Relaxed structures from a DFT study of Os on Ru's site at the top of the slip by 1/3[1-100] on (0001) in Ru (P63/mmc)

They can include metastable forms and reference structures, such as a clean host or a free molecule. Learned potentials proposed many of the starting structures, and made any amorphous part.

A guest at one site (OsRu119), relaxed in r2SCAN with the slip held:
120
Lattice="8.1128 -4.6839 0 0 9.3679 0 0 0.8743 21.4274" pbc="T T T"
Ru 5.409 -1.561 0.993
Ru 1.352 0.78 0.993
Ru 4.056 0.78 0.993
Ru 6.761 0.781 0.994
Ru 0 3.123 0.992
Ru 2.704 3.123 0.994
Ru 5.409 3.123 0.992
Ru 1.352 5.465 0.993
Ru 4.057 5.465 0.993
Ru 6.76 5.465 0.994
Ru 0 7.806 0.993
Ru 2.704 7.807 0.992
Ru 8.112 -3.121 3.138
Ru 4.055 -0.782 3.139
Ru 6.76 -0.78 3.138
Ru 2.704 1.561 3.137
Ru 5.41 1.563 3.138
Ru 1.35 3.904 3.138
Ru 4.059 3.904 3.138
Ru 6.762 3.904 3.138
Ru 0 6.245 3.139
Ru 2.704 6.245 3.14
Ru 5.408 6.245 3.139
Ru 1.353 8.586 3.139
Ru 5.408 -1.561 5.259
Ru 8.11 -1.559 5.254
Ru 1.352 0.78 5.256
Ru 4.057 0.78 5.256
Ru 6.761 0.781 5.258
Ru 2.704 3.124 5.256
Ru 5.412 3.125 5.254
Ru 1.352 5.463 5.259
Ru 4.057 5.463 5.259
Ru 6.76 5.465 5.258
Ru 0.001 7.807 5.259
Ru 2.704 7.803 5.257
Ru 4.051 -0.777 7.362
Ru 6.762 -0.78 7.362
Ru 0 1.564 7.359
Os 2.704 1.564 7.361
Ru 5.408 1.564 7.359
Ru 8.111 1.562 7.365
Ru 1.352 3.895 7.362
Ru 4.057 3.895 7.362
Ru 6.76 3.904 7.362
Ru 2.704 6.245 7.364
Ru 5.41 6.246 7.365
Ru 1.358 8.591 7.362
Ru 6.764 -3.029 9.666
Ru 2.704 -0.69 9.672
Ru 5.41 -0.69 9.666
Ru 8.111 -0.684 9.668
Ru 1.353 1.653 9.662
Ru 4.055 1.653 9.662
Ru 6.757 1.655 9.666
Ru 2.704 4.003 9.671
Ru 5.411 4 9.668
Ru 8.111 3.994 9.666
Ru 1.355 6.338 9.666
Ru 4.054 6.338 9.666
Ru 5.409 -2.249 11.77
Ru 1.352 0.093 11.771
Ru 4.057 0.093 11.771
Ru 6.76 0.094 11.77
Ru -0.001 2.436 11.772
Ru 2.704 2.436 11.77
Ru 5.409 2.436 11.772
Ru 1.352 4.778 11.771
Ru 4.057 4.778 11.771
Ru 6.762 4.778 11.77
Ru 0 7.119 11.77
Ru 2.704 7.119 11.771
Ru 6.76 -3.029 13.888
Ru 2.704 -0.687 13.889
Ru 5.408 -0.687 13.889
Ru 1.352 1.655 13.888
Ru 4.056 1.655 13.888
Ru 6.761 1.655 13.888
Ru 0 3.997 13.889
Ru 2.704 3.997 13.889
Ru 5.409 3.997 13.889
Ru 1.352 6.339 13.888
Ru 4.057 6.339 13.888
Ru 0 8.681 13.889
Ru 5.409 -2.248 16.034
Ru 1.352 0.094 16.033
Ru 4.056 0.094 16.033
Ru 6.761 0.094 16.033
Ru 0 2.436 16.034
Ru 2.704 2.435 16.032
Ru 5.408 2.436 16.034
Ru 1.352 4.778 16.033
Ru 4.057 4.778 16.033
Ru 6.761 4.778 16.033
Ru 0 7.119 16.034
Ru 2.704 7.119 16.034
Ru 6.761 -3.029 18.166
Ru 2.704 -0.687 18.166
Ru 5.409 -0.687 18.166
Ru 1.352 1.655 18.166
Ru 4.056 1.655 18.166
Ru 6.761 1.655 18.166
Ru 0 3.997 18.166
Ru 2.704 3.996 18.167
Ru 5.409 3.997 18.166
Ru 1.352 6.339 18.166
Ru 4.056 6.339 18.166
Ru 0 8.681 18.166
Ru 5.409 -2.248 20.288
Ru 1.352 0.093 20.289
Ru 4.056 0.093 20.289
Ru 6.761 0.094 20.288
Ru 0 2.436 20.289
Ru 2.704 2.436 20.288
Ru 5.409 2.436 20.289
Ru 1.352 4.778 20.289
Ru 4.057 4.778 20.289
Ru 6.761 4.778 20.288
Ru 0 7.12 20.288
Ru 2.704 7.119 20.288

A guest at one site (OsRu119), relaxed in r2SCAN with the slip held:
120
Lattice="8.1128 -4.6839 0 0 9.3679 0 0 0.8743 21.4274" pbc="T T T"
Ru 5.409 -1.561 0.993
Ru 1.352 0.78 0.993
Ru 4.057 0.78 0.993
Ru 6.761 0.78 0.993
Ru 0 3.124 0.992
Ru 2.704 3.124 0.992
Ru 5.408 3.123 0.993
Ru 8.111 3.123 0.992
Ru 1.352 5.465 0.992
Ru 4.057 5.464 0.993
Ru 6.76 5.463 0.993
Ru 2.706 7.807 0.992
Ru 8.111 -3.122 3.141
Ru 4.059 -0.782 3.137
Ru 6.761 -0.781 3.14
Ru 2.706 1.562 3.141
Ru 5.408 1.561 3.139
Ru 1.352 3.907 3.136
Ru 4.056 3.903 3.14
Ru 6.758 3.902 3.137
Ru 0 6.246 3.139
Ru 2.704 6.246 3.139
Ru 5.409 6.245 3.139
Ru 1.352 8.586 3.142
Ru 5.408 -1.561 5.258
Os 1.352 0.78 5.261
Ru 4.057 0.778 5.259
Ru 6.76 0.78 5.257
Ru 0.003 3.125 5.257
Ru 2.702 3.125 5.257
Ru 5.409 3.123 5.258
Ru 8.109 3.124 5.258
Ru 1.352 5.465 5.256
Ru 4.057 5.464 5.257
Ru 6.76 5.462 5.259
Ru 2.708 7.808 5.258
Ru 4.058 -0.781 7.367
Ru 6.76 -0.78 7.362
Ru 0.002 1.565 7.363
Ru 2.703 1.565 7.363
Ru 5.408 1.561 7.362
Ru 8.112 1.56 7.36
Ru 1.352 3.909 7.365
Ru 4.057 3.904 7.362
Ru 6.76 3.903 7.367
Ru 2.706 6.244 7.36
Ru 5.409 6.245 7.362
Ru 1.352 8.579 7.362
Ru 6.757 -3.029 9.67
Ru 2.705 -0.685 9.667
Ru 5.409 -0.687 9.667
Ru 1.352 1.653 9.665
Ru 4.06 1.655 9.67
Ru 6.761 1.655 9.666
Ru 0 3.996 9.665
Ru 2.705 3.996 9.665
Ru 5.408 3.997 9.667
Ru 1.352 6.339 9.665
Ru 4.056 6.339 9.666
Ru -0.001 8.683 9.667
Ru 5.408 -2.248 11.77
Ru 1.352 0.094 11.771
Ru 4.056 0.093 11.771
Ru 6.761 0.094 11.77
Ru 0 2.436 11.77
Ru 2.704 2.436 11.77
Ru 5.409 2.436 11.77
Ru 1.352 4.778 11.77
Ru 4.056 4.778 11.77
Ru 6.761 4.777 11.771
Ru 0 7.12 11.77
Ru 2.704 7.12 11.77
Ru 6.761 -3.029 13.888
Ru 2.704 -0.687 13.888
Ru 5.409 -0.687 13.888
Ru 1.352 1.655 13.887
Ru 4.056 1.655 13.888
Ru 6.761 1.655 13.888
Ru 0 3.997 13.888
Ru 2.704 3.997 13.888
Ru 5.408 3.997 13.888
Ru 1.352 6.339 13.888
Ru 4.056 6.339 13.888
Ru 0 8.681 13.888
Ru 5.408 -2.248 16.033
Ru 1.352 0.094 16.034
Ru 4.056 0.094 16.033
Ru 6.761 0.094 16.033
Ru 0 2.435 16.033
Ru 2.704 2.435 16.033
Ru 5.409 2.436 16.033
Ru 1.352 4.777 16.033
Ru 4.056 4.778 16.033
Ru 6.761 4.778 16.033
Ru 0 7.12 16.033
Ru 2.704 7.12 16.033
Ru 6.761 -3.029 18.166
Ru 2.704 -0.687 18.166
Ru 5.409 -0.687 18.165
Ru 1.352 1.655 18.166
Ru 4.056 1.655 18.166
Ru 6.761 1.655 18.165
Ru 0 3.997 18.166
Ru 2.704 3.997 18.166
Ru 5.408 3.997 18.165
Ru 1.352 6.339 18.165
Ru 4.056 6.339 18.165
Ru 0 8.681 18.166
Ru 5.408 -2.248 20.288
Ru 1.352 0.094 20.289
Ru 4.057 0.093 20.287
Ru 6.761 0.094 20.288
Ru 0 2.436 20.289
Ru 2.704 2.436 20.289
Ru 5.409 2.436 20.288
Ru 1.352 4.777 20.287
Ru 4.056 4.778 20.288
Ru 6.761 4.777 20.287
Ru 0 7.12 20.288
Ru 2.704 7.12 20.288

A guest at one site (OsRu119), relaxed in r2SCAN with the slip held:
120
Lattice="8.1128 -4.6839 0 0 9.3679 0 0 0.8743 21.4274" pbc="T T T"
Ru 5.408 -1.561 0.994
Ru 8.11 -1.56 0.991
Ru 1.351 0.78 0.995
Ru 4.058 0.78 0.995
Ru 6.76 0.781 0.994
Ru 2.704 3.124 0.995
Ru 5.411 3.124 0.991
Ru 1.352 5.464 0.994
Ru 4.057 5.464 0.994
Ru 6.761 5.465 0.994
Ru 0.001 7.807 0.994
Ru 2.704 7.803 0.991
Ru 4.054 -0.782 3.139
Ru 6.76 -0.78 3.14
Ru 0 1.564 3.14
Os 2.704 1.561 3.138
Ru 5.408 1.564 3.14
Ru 1.35 3.902 3.139
Ru 4.059 3.902 3.139
Ru 6.761 3.903 3.14
Ru 0 6.245 3.14
Ru 2.704 6.245 3.14
Ru 5.408 6.245 3.14
Ru 1.355 8.586 3.139
Ru 5.408 -1.561 5.258
Ru 8.11 -1.559 5.261
Ru 1.35 0.779 5.257
Ru 4.058 0.779 5.257
Ru 6.76 0.781 5.258
Ru 2.704 3.125 5.257
Ru 5.411 3.124 5.261
Ru 1.352 5.464 5.258
Ru 4.056 5.464 5.258
Ru 6.762 5.465 5.258
Ru 0.001 7.807 5.258
Ru 2.704 7.803 5.261
Ru 8.111 -3.122 7.364
Ru 4.056 -0.782 7.364
Ru 6.76 -0.78 7.363
Ru 2.704 1.562 7.361
Ru 5.41 1.562 7.364
Ru 1.351 3.903 7.364
Ru 4.057 3.903 7.364
Ru 6.761 3.904 7.363
Ru 0 6.245 7.362
Ru 2.704 6.245 7.363
Ru 5.409 6.245 7.362
Ru 1.353 8.586 7.364
Ru 6.761 -3.029 9.666
Ru 2.704 -0.687 9.667
Ru 5.408 -0.687 9.667
Ru 1.352 1.655 9.666
Ru 4.056 1.655 9.666
Ru 6.761 1.655 9.666
Ru 0 3.998 9.667
Ru 2.704 3.997 9.667
Ru 5.409 3.998 9.667
Ru 1.352 6.339 9.666
Ru 4.056 6.339 9.666
Ru 0 8.681 9.667
Ru 5.409 -2.248 11.77
Ru 1.352 0.094 11.77
Ru 4.056 0.094 11.77
Ru 6.761 0.094 11.77
Ru 0 2.436 11.77
Ru 2.704 2.436 11.769
Ru 5.408 2.436 11.77
Ru 1.352 4.778 11.77
Ru 4.056 4.778 11.77
Ru 6.761 4.778 11.77
Ru 0 7.12 11.77
Ru 2.704 7.12 11.77
Ru 6.761 -3.029 13.888
Ru 2.704 -0.687 13.888
Ru 5.409 -0.687 13.888
Ru 1.352 1.655 13.888
Ru 4.056 1.655 13.888
Ru 6.761 1.655 13.888
Ru 0 3.997 13.888
Ru 2.704 3.997 13.888
Ru 5.408 3.997 13.888
Ru 1.352 6.339 13.888
Ru 4.057 6.339 13.888
Ru 0 8.681 13.888
Ru 5.409 -2.248 16.033
Ru 1.352 0.094 16.033
Ru 4.056 0.094 16.033
Ru 6.761 0.094 16.033
Ru 0 2.436 16.033
Ru 2.704 2.436 16.033
Ru 5.409 2.436 16.033
Ru 1.352 4.778 16.033
Ru 4.057 4.778 16.033
Ru 6.761 4.778 16.033
Ru 0 7.12 16.033
Ru 2.704 7.12 16.033
Ru 6.761 -3.029 18.165
Ru 2.704 -0.687 18.165
Ru 5.409 -0.687 18.165
Ru 1.352 1.655 18.165
Ru 4.056 1.655 18.165
Ru 6.761 1.655 18.165
Ru 0 3.997 18.165
Ru 2.704 3.997 18.165
Ru 5.409 3.997 18.165
Ru 1.352 6.339 18.165
Ru 4.057 6.339 18.165
Ru 0 8.681 18.165
Ru 5.409 -2.248 20.288
Ru 1.353 0.093 20.287
Ru 4.056 0.093 20.287
Ru 6.76 0.094 20.288
Ru -0.001 2.436 20.287
Ru 2.704 2.436 20.288
Ru 5.409 2.436 20.287
Ru 1.351 4.778 20.287
Ru 4.058 4.778 20.287
Ru 6.761 4.778 20.288
Ru 0 7.12 20.288
Ru 2.704 7.119 20.288

A guest at one site (OsRu119), relaxed in r2SCAN with the slip held:
120
Lattice="8.1128 -4.6839 0 0 9.3679 0 0 0.8743 21.4274" pbc="T T T"
Ru 5.409 -1.562 0.994
Os 1.352 0.781 0.994
Ru 4.056 0.778 0.994
Ru 6.761 0.781 0.994
Ru 0.002 3.124 0.994
Ru 2.702 3.124 0.994
Ru 5.408 3.122 0.994
Ru 8.111 3.124 0.994
Ru 1.352 5.465 0.994
Ru 4.056 5.465 0.994
Ru 6.761 5.462 0.994
Ru 2.707 7.808 0.994
Ru 8.112 -3.122 3.138
Ru 4.059 -0.782 3.142
Ru 6.762 -0.781 3.14
Ru 2.706 1.562 3.138
Ru 5.408 1.561 3.14
Ru 1.352 3.907 3.142
Ru 4.056 3.903 3.14
Ru 6.758 3.901 3.142
Ru 0 6.246 3.14
Ru 2.704 6.246 3.14
Ru 5.409 6.245 3.14
Ru 1.352 8.586 3.139
Ru 5.409 -1.562 5.259
Ru 1.352 0.781 5.259
Ru 4.057 0.78 5.259
Ru 6.761 0.781 5.259
Ru 0.001 3.124 5.259
Ru 2.704 3.124 5.259
Ru 5.408 3.122 5.259
Ru 8.112 3.123 5.259
Ru 1.352 5.466 5.259
Ru 4.056 5.464 5.259
Ru 6.76 5.464 5.259
Ru 2.706 7.807 5.259
Ru 4.057 -0.781 7.363
Ru 6.761 -0.781 7.363
Ru 0 1.561 7.362
Ru 2.704 1.561 7.362
Ru 5.409 1.561 7.363
Ru 1.352 3.904 7.363
Ru 4.056 3.903 7.363
Ru 6.76 3.903 7.363
Ru 0 6.246 7.362
Ru 2.705 6.246 7.362
Ru 5.409 6.245 7.363
Ru 1.352 8.586 7.362
Ru 6.761 -3.029 9.666
Ru 2.704 -0.687 9.666
Ru 5.409 -0.687 9.666
Ru 1.352 1.655 9.665
Ru 4.056 1.655 9.666
Ru 6.761 1.655 9.666
Ru 0 3.997 9.666
Ru 2.704 3.997 9.666
Ru 5.408 3.997 9.666
Ru 1.352 6.339 9.666
Ru 4.056 6.339 9.666
Ru 0 8.681 9.666
Ru 5.409 -2.248 11.77
Ru 1.352 0.094 11.77
Ru 4.056 0.094 11.77
Ru 6.761 0.094 11.77
Ru 0 2.436 11.77
Ru 2.704 2.436 11.77
Ru 5.409 2.436 11.77
Ru 1.352 4.778 11.77
Ru 4.056 4.778 11.77
Ru 6.761 4.778 11.77
Ru 0 7.12 11.77
Ru 2.704 7.12 11.77
Ru 6.761 -3.029 13.888
Ru 2.704 -0.687 13.888
Ru 5.409 -0.687 13.887
Ru 1.352 1.655 13.887
Ru 4.056 1.655 13.888
Ru 6.761 1.655 13.887
Ru 0 3.997 13.888
Ru 2.704 3.997 13.888
Ru 5.408 3.997 13.887
Ru 1.352 6.339 13.887
Ru 4.056 6.339 13.887
Ru 0 8.681 13.888
Ru 5.409 -2.248 16.033
Ru 1.352 0.094 16.033
Ru 4.056 0.094 16.032
Ru 6.761 0.094 16.033
Ru 0 2.436 16.033
Ru 2.704 2.436 16.033
Ru 5.409 2.436 16.033
Ru 1.352 4.778 16.032
Ru 4.056 4.778 16.033
Ru 6.761 4.777 16.032
Ru 0 7.12 16.033
Ru 2.704 7.12 16.033
Ru 6.76 -3.03 18.165
Ru 2.705 -0.687 18.164
Ru 5.409 -0.687 18.165
Ru 1.352 1.655 18.165
Ru 4.057 1.654 18.165
Ru 6.761 1.655 18.165
Ru 0 3.998 18.164
Ru 2.704 3.998 18.164
Ru 5.408 3.997 18.165
Ru 8.112 3.997 18.164
Ru 1.352 6.34 18.165
Ru 4.056 6.339 18.165
Ru 5.409 -2.249 20.289
Ru 8.112 -2.248 20.29
Ru 1.352 0.092 20.29
Ru 4.06 0.092 20.286
Ru 6.761 0.093 20.289
Ru 2.705 2.436 20.29
Ru 5.408 2.435 20.289
Ru 1.352 4.781 20.286
Ru 4.056 4.777 20.289
Ru 6.758 4.776 20.286
Ru 0 7.12 20.288
Ru 2.704 7.12 20.288

A guest at one site (OsRu119), relaxed in r2SCAN with the slip held:
120
Lattice="8.1128 -4.6839 0 0 9.3679 0 0 0.8743 21.4274" pbc="T T T"
Ru 5.409 -1.562 0.995
Ru 1.352 0.781 0.995
Ru 4.057 0.78 0.996
Ru 6.761 0.781 0.995
Ru 0.001 3.124 0.996
Ru 2.704 3.124 0.996
Ru 5.408 3.122 0.995
Ru 8.112 3.122 0.996
Ru 1.352 5.465 0.995
Ru 4.056 5.465 0.995
Ru 6.76 5.464 0.996
Ru 2.706 7.806 0.996
Ru 4.056 -0.781 3.141
Ru 6.761 -0.781 3.14
Ru 0 1.561 3.14
Ru 2.704 1.561 3.14
Ru 5.409 1.561 3.14
Ru 1.352 3.903 3.141
Ru 4.056 3.903 3.14
Ru 6.761 3.903 3.141
Ru 0 6.245 3.14
Ru 2.704 6.245 3.14
Ru 5.408 6.245 3.14
Ru 1.352 8.587 3.14
Ru 5.409 -1.561 5.258
Ru 1.352 0.781 5.258
Ru 4.056 0.781 5.258
Ru 6.761 0.781 5.258
Ru 0 3.123 5.258
Ru 2.704 3.123 5.258
Ru 5.408 3.122 5.258
Ru 1.352 5.465 5.258
Ru 4.056 5.464 5.258
Ru 6.761 5.465 5.258
Ru 0 7.807 5.258
Ru 2.705 7.807 5.258
Ru 4.056 -0.781 7.362
Ru 6.761 -0.781 7.362
Ru 0.001 1.561 7.362
Ru 2.704 1.561 7.362
Ru 5.409 1.561 7.362
Ru 1.352 3.904 7.362
Ru 4.056 3.903 7.362
Ru 6.761 3.903 7.362
Ru 0 6.245 7.362
Ru 2.704 6.245 7.362
Ru 5.408 6.245 7.362
Ru 1.352 8.587 7.361
Ru 6.761 -3.029 9.666
Ru 2.704 -0.687 9.665
Ru 5.409 -0.687 9.665
Ru 1.352 1.655 9.666
Ru 4.057 1.655 9.666
Ru 6.761 1.655 9.665
Ru 0 3.997 9.666
Ru 2.704 3.997 9.666
Ru 5.408 3.997 9.665
Ru 1.352 6.339 9.665
Ru 4.056 6.339 9.665
Ru 0 8.681 9.665
Ru 5.409 -2.248 11.769
Ru 1.352 0.094 11.769
Ru 4.056 0.093 11.768
Ru 6.761 0.094 11.769
Ru 0 2.436 11.769
Ru 2.704 2.436 11.769
Ru 5.409 2.436 11.769
Ru 1.352 4.778 11.768
Ru 4.056 4.778 11.769
Ru 6.761 4.777 11.768
Ru 0 7.119 11.769
Ru 2.704 7.119 11.769
Ru 6.76 -3.03 13.886
Ru 2.705 -0.687 13.886
Ru 5.409 -0.687 13.886
Ru 1.352 1.655 13.887
Ru 4.057 1.654 13.886
Ru 6.761 1.655 13.887
Ru 0 3.998 13.886
Ru 2.704 3.998 13.886
Ru 5.408 3.997 13.886
Ru 8.112 3.997 13.886
Ru 1.352 6.339 13.886
Ru 4.056 6.339 13.887
Ru 5.409 -2.249 16.033
Ru 8.112 -2.247 16.035
Ru 1.352 0.092 16.035
Ru 4.059 0.092 16.03
Ru 6.761 0.093 16.033
Ru 2.706 2.437 16.035
Ru 5.408 2.435 16.033
Ru 1.352 4.781 16.03
Ru 4.056 4.777 16.033
Ru 6.758 4.776 16.03
Ru 0 7.12 16.033
Ru 2.704 7.12 16.033
Ru 6.761 -3.032 18.166
Ru 2.707 -0.686 18.166
Ru 5.409 -0.687 18.166
Os 1.352 1.655 18.166
Ru 4.057 1.652 18.166
Ru 6.761 1.655 18.166
Ru 0.002 3.999 18.166
Ru 2.702 3.999 18.166
Ru 5.408 3.997 18.166
Ru 8.11 3.998 18.166
Ru 1.352 6.339 18.166
Ru 4.056 6.339 18.166
Ru 5.409 -2.249 20.289
Ru 8.111 -2.248 20.288
Ru 1.352 0.092 20.288
Ru 4.059 0.092 20.292
Ru 6.761 0.093 20.289
Ru 2.706 2.436 20.288
Ru 5.408 2.435 20.289
Ru 1.352 4.781 20.292
Ru 4.056 4.777 20.289
Ru 6.758 4.776 20.292
Ru 0 7.12 20.289
Ru 2.704 7.12 20.289
